Relaxed structures from a DFT study of Te on As's site at the As core of the 90° Shockley partial in GaAs (F-43m)

They can include metastable forms and reference structures, such as a clean host or a free molecule. Learned potentials proposed many of the starting structures, and made any amorphous part.

The defect in the dipole's cell (As287Ga288Te, charge -2, net moment 1 μB), relaxed in r2SCAN:
576
Lattice="19.6274 -19.6999 0.0151 21.968 19.6999 -0.0305 0 0 16.0337" pbc="T T T"
As 20.438 -16.829 0.018
Ga 22.727 -16.003 0.017
As 15.697 -13.52 0.013
As 22.625 -13.548 0.012
Ga 18.013 -12.706 0.015
As 10.987 -10.253 0.019
As 24.866 -10.255 0.001
As 17.974 -10.245 0.011
Ga 20.291 -9.433 0.009
As 20.317 -6.975 0.009
As 27.163 -7.03 -0.003
Ga 29.469 -6.273 0.004
Ga 22.634 -6.156 0.004
Ga 8.596 -6.123 0.019
Ga 15.7 -6.136 0.003
As 8.503 -3.665 0.022
As 15.825 -3.68 -0.001
As 22.746 -3.697 0.003
As 36.197 -3.731 0.013
Ga 3.814 -2.872 0.018
Ga 18.184 -2.864 0.006
As 18.526 -0.42 0.008
As 38.189 -0.417 -0.015
Ga 1.126 0.413 0.029
Ga 20.851 0.421 0
As 21.149 2.871 0.002
As 35.465 2.873 -0.004
As 14.363 3.004 -0.006
Ga 30.697 3.532 0.045
Ga 23.489 3.696 0.001
Ga 37.773 3.718 -0.013
Ga 16.643 3.76 0.003
As 30.636 6.047 0.018
As 16.713 6.196 0.004
As 23.593 6.155 0.001
Ga 19.007 7.001 -0.002
Ga 25.932 6.954 0.007
Ga 32.956 6.954 -0.001
As 12.132 9.421 -0.014
As 19.023 9.449 -0.001
As 25.956 9.421 0
Ga 14.429 10.222 0.008
Ga 28.284 10.24 0.008
Ga 21.322 10.269 -0.006
As 14.396 12.657 0.03
As 21.28 12.723 -0.009
As 28.251 12.709 -0.005
Ga 16.666 13.519 -0.002
Ga 23.584 13.54 -0.011
As 23.476 15.995 -0.017
Ga 18.832 16.822 -0.014
Ga 31.754 -2.919 0.084
As 3.465 -0.42 0.084
Ga 7.914 0.396 0.063
As 31.39 -0.533 0.162
Ga 13.879 0.624 0.275
Ga 11.64 0.614 1.31
Ga 12.175 -6.053 1.946
As 12.235 -3.57 1.856
As 10.973 2.937 1.9
Ga 8.711 7.018 1.948
As 16.99 -16.81 2.022
Ga 19.291 -15.988 2.024
As 19.177 -13.534 2.018
As 26.053 -13.506 1.992
Ga 14.516 -12.701 2.022
Ga 21.479 -12.722 2.015
As 21.433 -10.269 2.012
As 28.311 -10.252 1.99
As 14.488 -10.23 2.012
Ga 30.62 -9.484 2.005
Ga 9.821 -9.4 2.029
Ga 16.817 -9.413 2.019
Ga 23.732 -9.45 2.011
As 30.601 -7.061 2.013
As 23.74 -7.005 2.011
As 9.828 -6.905 2.018
As 16.844 -6.95 2.023
Ga 26.04 -6.215 2.005
Ga 32.88 -6.229 2.046
Ga 19.179 -6.144 2.017
As 26.084 -3.773 2.009
As 5.028 -3.678 2.031
As 19.3 -3.685 2.022
Ga 28.403 -3.133 2.009
Ga 21.639 -2.856 2.011
Ga 35.062 -2.899 2.024
Ga 14.676 -2.808 1.982
Te 28.858 -0.547 2.045
As 21.964 -0.409 2.004
As 34.819 -0.443 2
Ga 17.488 0.416 2.033
Ga 24.329 0.42 1.97
Ga 39.303 0.436 1.983
As 4.246 2.87 2.006
As 17.719 2.873 2.005
As 24.654 2.864 1.995
Ga 27.048 3.623 2.006
Ga 20.025 3.702 2.007
Ga 34.248 3.677 2.014
Ga 6.499 3.754 1.966
Ga 13.216 3.826 1.971
As 27.111 6.105 1.999
As 34.166 6.147 1.999
As 13.275 6.244 2
As 20.132 6.159 2.001
Ga 29.467 6.899 2.024
Ga 15.577 7.001 2.007
Ga 22.445 6.984 2.002
As 15.579 9.437 2.013
As 22.476 9.443 1.999
As 29.475 9.4 2.006
Ga 17.868 10.259 2.001
Ga 24.794 10.263 1.999
As 17.826 12.706 1.997
As 24.763 12.726 1.996
Ga 20.112 13.535 1.994
Ga 27.083 13.559 2.001
As 20.003 15.987 1.985
Ga 22.285 16.816 1.984
As 21.985 19.275 1.989
As 32.83 -3.801 2.079
Ga 7.346 -2.796 2.068
As 15.201 -0.398 2.061
Ga 4.659 0.421 2.074
As 31.949 2.745 2.058
As 7.041 -0.341 2.209
Ga 32.459 0.285 2.152
As 11.751 -0.362 3.636
Ga 11.186 -2.751 3.916
Ga 9.863 3.806 3.93
As 9.854 6.237 3.944
As 20.448 -16.824 4.029
Ga 22.738 -15.997 4.029
As 15.705 -13.523 4.024
As 22.628 -13.545 4.02
Ga 18.018 -12.707 4.024
Ga 24.918 -12.719 4.012
As 10.985 -10.267 4.029
As 24.872 -10.273 4.012
As 17.979 -10.249 4.019
Ga 27.168 -9.464 4
Ga 13.306 -9.388 4.01
Ga 20.295 -9.436 4.018
As 20.322 -6.98 4.017
As 27.165 -7.032 4.01
As 13.32 -6.898 3.987
Ga 29.472 -6.282 4.025
Ga 22.634 -6.154 4.017
Ga 15.675 -6.107 4.025
Ga 8.672 -6.009 4.028
As 29.486 -3.874 4.043
As 22.745 -3.7 4.016
As 36.23 -3.737 4.008
As 15.767 -3.641 4.034
As 8.698 -3.5 4.034
Ga 3.787 -2.883 4.023
Ga 25.063 -2.882 4.032
Ga 18.148 -2.847 4.021
As 3.457 -0.426 4.026
As 25.331 -0.431 4.018
As 38.246 -0.412 4
Ga 1.14 0.419 4.01
Ga 14.048 0.398 4.048
Ga 20.844 0.422 4.027
Ga 35.932 0.437 3.956
As 28.192 2.789 4.029
As 14.288 2.872 3.957
As 21.158 2.872 4.006
As 35.478 2.875 4.013
As 7.581 2.998 3.995
Ga 16.583 3.691 4.002
Ga 23.5 3.695 4.002
Ga 37.783 3.719 4.003
As 30.632 6.012 4.03
As 16.685 6.147 4.006
As 23.605 6.159 3.999
Ga 32.951 6.935 4.006
Ga 12.144 7.027 4.002
Ga 18.985 6.97 4.004
Ga 25.943 6.97 3.993
As 19.01 9.424 4
As 25.977 9.444 3.996
As 12.135 9.451 4.006
Ga 14.434 10.239 4.016
Ga 21.311 10.253 4.002
Ga 28.312 10.279 4
As 14.406 12.672 4.027
As 21.271 12.709 3.998
As 28.31 12.769 3.997
Ga 16.681 13.517 4.003
Ga 23.573 13.529 3.997
As 23.458 15.984 3.992
Ga 18.859 16.824 3.994
Ga 31.73 -2.964 4.093
As 18.499 -0.403 4.078
Ga 30.67 3.478 4.057
Ga 27.644 0.366 4.196
As 31.459 -0.56 4.253
Ga 8.076 0.609 4.295
Ga 10.313 0.602 5.334
As 34.896 -0.454 5.948
As 10.948 2.925 5.909
As 16.99 -16.818 6.042
Ga 19.291 -15.991 6.038
As 19.178 -13.535 6.031
As 26.052 -13.504 6.029
Ga 14.51 -12.708 6.023
Ga 21.482 -12.718 6.027
As 21.439 -10.262 6.023
As 28.315 -10.255 6.002
As 14.484 -10.238 6.01
Ga 30.618 -9.472 6.026
Ga 9.819 -9.401 6.028
Ga 16.813 -9.426 6.02
Ga 23.74 -9.434 6.014
As 16.845 -6.966 6.015
As 23.76 -6.985 6.019
As 30.611 -7.048 6.034
As 9.825 -6.908 6.03
Ga 19.176 -6.154 6.019
Ga 26.067 -6.178 6.014
Ga 12.169 -6.054 6.011
As 5.002 -3.708 6.018
As 19.294 -3.699 6.015
As 26.152 -3.736 6.027
As 12.221 -3.566 6.009
Ga 21.628 -2.868 6.018
Ga 28.434 -2.879 6.006
Ga 35.091 -2.916 6.006
Ga 7.306 -2.816 6.018
As 28.978 -0.517 5.991
As 21.933 -0.42 6.025
Ga 24.245 0.428 6.014
Ga 39.34 0.43 6.005
As 4.242 2.874 6.022
As 17.696 2.869 6.012
As 24.635 2.872 6.008
Ga 13.238 3.718 5.971
Ga 20.017 3.69 6.006
Ga 27.014 3.686 6
Ga 34.248 3.663 6.03
Ga 6.505 3.756 6.024
As 27.09 6.149 6.006
As 34.161 6.135 6.011
As 13.264 6.167 5.988
As 20.127 6.151 6.007
Ga 29.45 6.923 6.006
Ga 8.716 7.008 5.965
Ga 15.558 6.977 6.007
Ga 22.443 6.973 6.003
As 15.572 9.42 6.015
As 22.472 9.432 6.004
As 29.468 9.416 6.005
Ga 17.868 10.239 6.004
Ga 24.79 10.247 6
As 17.833 12.684 5.998
As 24.753 12.708 5.999
Ga 20.117 13.53 6.004
Ga 27.07 13.536 5.995
As 20.014 15.984 5.999
Ga 22.296 16.82 6.004
As 22.041 19.285 6.011
Ga 32.898 -6.241 6.054
As 32.859 -3.814 6.079
Ga 14.63 -2.78 6.06
As 6.758 -0.405 6.099
Ga 4.479 0.41 6.065
Ga 17.309 0.425 6.076
As 31.932 2.754 6.108
As 14.918 -0.329 6.2
Ga 32.573 0.336 6.22
As 10.202 -0.388 7.641
Ga 10.81 -2.777 7.917
Ga 27.717 0.366 7.876
Ga 35.942 0.377 7.948
Ga 9.879 3.773 7.928
As 20.451 -16.827 8.044
Ga 22.736 -15.996 8.038
As 15.686 -13.533 8.033
As 22.635 -13.539 8.031
Ga 18.005 -12.712 8.034
Ga 24.914 -12.677 8.021
As 10.978 -10.265 8.036
As 17.969 -10.251 8.029
As 24.883 -10.235 8.019
Ga 13.308 -9.423 8.017
Ga 20.288 -9.436 8.026
Ga 27.186 -9.432 8.005
As 20.314 -6.979 8.027
As 27.2 -6.99 8.015
As 13.347 -6.947 7.993
Ga 22.63 -6.155 8.022
Ga 29.505 -6.194 8.027
Ga 8.594 -6.121 8.034
Ga 15.693 -6.142 8.021
As 29.545 -3.751 8.013
As 36.228 -3.783 7.999
As 8.501 -3.664 8.038
As 15.816 -3.685 8.017
As 22.736 -3.7 8.025
Ga 3.817 -2.876 8.041
Ga 18.173 -2.868 8.023
Ga 25.052 -2.865 8.011
As 18.509 -0.422 8.024
As 25.357 -0.421 7.995
As 38.251 -0.433 8.008
Ga 20.826 0.425 8.015
As 28.154 2.815 7.995
As 35.46 2.82 8.026
As 7.637 2.877 8.004
As 21.144 2.873 8.016
As 14.364 3.002 8.008
Ga 30.575 3.565 8.043
Ga 23.485 3.699 8.01
Ga 37.764 3.708 8.018
Ga 16.645 3.76 8.016
As 30.604 6.067 8.018
As 9.848 6.206 7.962
As 16.713 6.197 8.015
As 23.59 6.157 8.013
Ga 32.937 6.938 8.008
Ga 12.146 6.984 7.99
Ga 19.009 6.999 8.013
Ga 25.926 6.964 8.014
As 12.139 9.412 7.998
As 19.023 9.447 8.014
As 25.952 9.428 8.012
Ga 14.432 10.221 8.022
Ga 28.282 10.24 8.011
Ga 21.324 10.263 8.011
As 14.402 12.657 8.046
As 21.282 12.717 8.01
As 28.25 12.709 8.006
Ga 16.686 13.48 8.002
Ga 23.587 13.535 8.008
As 23.481 15.99 8.007
Ga 18.852 16.802 8.006
As 3.481 -0.421 8.116
Ga 1.151 0.415 8.075
Ga 7.913 0.395 8.08
Ga 31.854 -3.014 8.153
Ga 13.882 0.622 8.288
As 32.397 -0.627 8.58
Ga 11.641 0.612 9.325
As 34.658 -0.603 9.781
As 12.233 -3.57 9.873
As 28.695 -0.468 9.923
As 10.975 2.934 9.915
As 16.997 -16.819 10.04
Ga 19.297 -15.987 10.044
As 19.177 -13.534 10.035
As 26.054 -13.508 10.009
Ga 14.469 -12.752 10.035
Ga 21.481 -12.716 10.031
As 14.463 -10.267 10.028
As 21.441 -10.261 10.027
As 28.309 -10.259 10.004
Ga 30.618 -9.507 10.011
Ga 9.818 -9.397 10.042
Ga 16.796 -9.437 10.035
Ga 23.742 -9.432 10.025
As 30.603 -7.086 10.013
As 16.83 -6.968 10.039
As 23.763 -6.982 10.023
As 9.826 -6.903 10.033
Ga 19.166 -6.155 10.032
Ga 26.069 -6.17 10.014
Ga 12.172 -6.052 9.962
As 19.284 -3.695 10.04
As 26.152 -3.718 10.009
Ga 35.091 -3.013 10.009
Ga 21.619 -2.861 10.026
Ga 28.462 -2.926 10.013
Ga 14.673 -2.808 10
As 21.91 -0.41 10.031
Ga 24.251 0.427 9.998
Ga 39.291 0.425 10.023
As 4.251 2.868 10.026
As 17.719 2.875 10.022
As 24.629 2.869 10.017
Ga 34.149 3.554 10.011
Ga 20.026 3.704 10.026
Ga 27.014 3.658 10.014
Ga 6.502 3.752 9.983
Ga 13.218 3.821 9.986
As 27.091 6.131 10.018
As 34.102 6.063 10.008
As 13.278 6.238 10.015
As 20.132 6.161 10.021
Ga 29.444 6.926 10.03
Ga 8.71 7.012 9.963
Ga 15.579 6.995 10.021
Ga 22.446 6.983 10.021
As 15.581 9.43 10.027
As 22.476 9.442 10.019
As 29.467 9.417 10.019
Ga 17.871 10.252 10.022
Ga 24.794 10.262 10.019
As 17.827 12.697 10.022
As 24.764 12.723 10.017
Ga 20.115 13.525 10.015
Ga 27.085 13.554 10.018
As 20.005 15.977 10.011
Ga 22.286 16.811 10.009
As 21.979 19.27 10.023
Ga 32.89 -6.303 10.096
As 5.031 -3.682 10.051
Ga 7.347 -2.797 10.087
As 15.199 -0.398 10.08
Ga 4.668 0.419 10.101
Ga 17.485 0.417 10.054
As 31.699 2.748 10.092
As 32.85 -3.883 10.172
As 7.047 -0.342 10.23
Ga 30.974 0.365 10.289
As 11.752 -0.361 11.653
Ga 11.187 -2.751 11.934
Ga 27.647 0.369 11.932
Ga 35.685 0.4 11.941
Ga 9.864 3.801 11.946
As 20.453 -16.828 12.045
Ga 22.741 -15.998 12.045
As 15.68 -13.546 12.035
As 22.626 -13.547 12.035
Ga 18.001 -12.722 12.035
Ga 24.915 -12.724 12.027
As 10.982 -10.266 12.04
As 17.97 -10.262 12.033
As 24.866 -10.279 12.026
Ga 27.161 -9.478 12.013
Ga 13.302 -9.39 12.023
Ga 20.288 -9.443 12.03
As 20.319 -6.985 12.029
As 27.152 -7.048 12.017
As 13.318 -6.9 12.002
Ga 29.462 -6.332 12.014
Ga 22.632 -6.156 12.024
Ga 15.672 -6.11 12.041
Ga 8.673 -6.009 12.046
As 29.451 -3.923 11.999
As 22.743 -3.701 12.022
As 36.213 -3.746 12.047
Ga 3.787 -2.886 12.043
Ga 25.059 -2.877 12.009
Ga 18.143 -2.848 12.041
As 3.453 -0.429 12.047
As 25.325 -0.425 12.008
As 38.083 -0.427 11.959
Ga 1.133 0.414 12.035
As 28.155 2.807 12.036
As 14.289 2.873 11.977
As 21.155 2.874 12.03
As 35.425 2.851 12.002
As 7.582 2.994 12.012
Ga 16.584 3.69 12.02
Ga 23.496 3.701 12.026
Ga 37.758 3.692 11.998
As 16.685 6.145 12.024
As 9.853 6.23 11.959
As 23.603 6.163 12.024
Ga 32.944 6.938 12.018
Ga 12.144 7.015 12.016
Ga 18.985 6.972 12.026
Ga 25.941 6.976 12.024
As 12.134 9.437 12.016
As 19.009 9.426 12.026
As 25.976 9.448 12.021
Ga 14.439 10.206 12.041
Ga 21.311 10.252 12.023
Ga 28.311 10.28 12.024
As 21.27 12.707 12.022
As 28.311 12.769 12.017
Ga 16.676 13.504 12.03
Ga 23.573 13.526 12.018
As 23.458 15.981 12.015
Ga 18.838 16.821 12.005
As 15.764 -3.643 12.052
As 8.7 -3.5 12.052
As 18.488 -0.403 12.105
Ga 14.049 0.399 12.068
Ga 20.829 0.425 12.061
Ga 30.579 3.599 12.094
As 30.601 6.087 12.06
As 14.413 12.631 12.071
Ga 31.673 -3.041 12.159
Ga 8.081 0.607 12.315
As 31.168 -0.638 12.55
Ga 10.316 0.602 13.354
As 28.877 -0.647 13.769
As 10.948 2.925 13.928
As 16.974 -16.821 14.037
Ga 19.282 -16 14.043
As 19.169 -13.542 14.042
As 26.049 -13.509 14.045
Ga 14.515 -12.701 14.039
Ga 21.474 -12.726 14.04
As 21.431 -10.27 14.037
As 28.308 -10.267 14.016
As 14.487 -10.232 14.024
Ga 30.613 -9.491 14.034
Ga 9.821 -9.4 14.046
Ga 16.816 -9.423 14.035
Ga 23.732 -9.447 14.028
As 30.595 -7.073 14.036
As 16.848 -6.963 14.029
As 23.746 -6.998 14.029
As 9.827 -6.907 14.047
Ga 19.18 -6.152 14.033
Ga 26.052 -6.206 14.024
Ga 12.171 -6.053 14.027
As 26.113 -3.759 14.017
As 5.005 -3.71 14.037
As 19.302 -3.697 14.029
As 12.223 -3.566 14.026
Ga 28.423 -3.05 13.999
Ga 21.637 -2.866 14.029
Ga 35.043 -2.924 14.041
Ga 7.308 -2.818 14.035
As 34.766 -0.465 14.004
As 21.96 -0.418 14.041
Ga 24.281 0.427 14.028
Ga 39.237 0.418 13.985
As 4.242 2.871 14.038
As 17.695 2.87 14.033
As 24.638 2.872 14.035
Ga 13.238 3.72 13.991
Ga 20.016 3.691 14.029
Ga 27.016 3.672 14.033
Ga 34.244 3.692 14.033
Ga 6.505 3.752 14.04
As 27.095 6.14 14.033
As 13.262 6.169 14.009
As 20.127 6.152 14.029
As 34.164 6.157 14.021
Ga 8.713 6.999 13.979
Ga 15.56 6.969 14.029
Ga 22.443 6.974 14.027
As 15.575 9.409 14.043
As 22.473 9.433 14.026
As 29.467 9.425 14.037
Ga 17.863 10.248 14.03
Ga 24.791 10.247 14.025
As 17.823 12.698 14.033
As 24.755 12.708 14.02
Ga 20.109 13.538 14.022
Ga 27.071 13.534 14.015
As 19.998 15.995 14.016
Ga 22.283 16.825 14.015
As 21.974 19.284 14.004
Ga 32.881 -6.265 14.076
As 32.825 -3.84 14.126
Ga 14.631 -2.778 14.079
As 6.76 -0.406 14.116
Ga 4.482 0.408 14.079
Ga 17.308 0.425 14.102
As 31.935 2.806 14.061
Ga 29.448 6.938 14.062
As 14.917 -0.328 14.222
Ga 32.49 0.394 14.292
As 10.203 -0.389 15.66
Ga 10.811 -2.777 15.935
Ga 27.847 0.386 15.85
Ga 9.878 3.775 15.946
Ga 24.905 -12.692 16.036
Ga 27.167 -9.462 16.02
Ga 13.318 -9.413 16.033
As 13.353 -6.94 16.009
As 29.509 -3.861 16.021
Ga 25.068 -2.875 16.021
As 25.457 -0.432 15.975
Ga 35.861 0.422 16.006
As 28.238 2.819 16.009
As 7.637 2.877 16.021
As 9.846 6.208 15.981
Ga 12.143 6.992 16.01
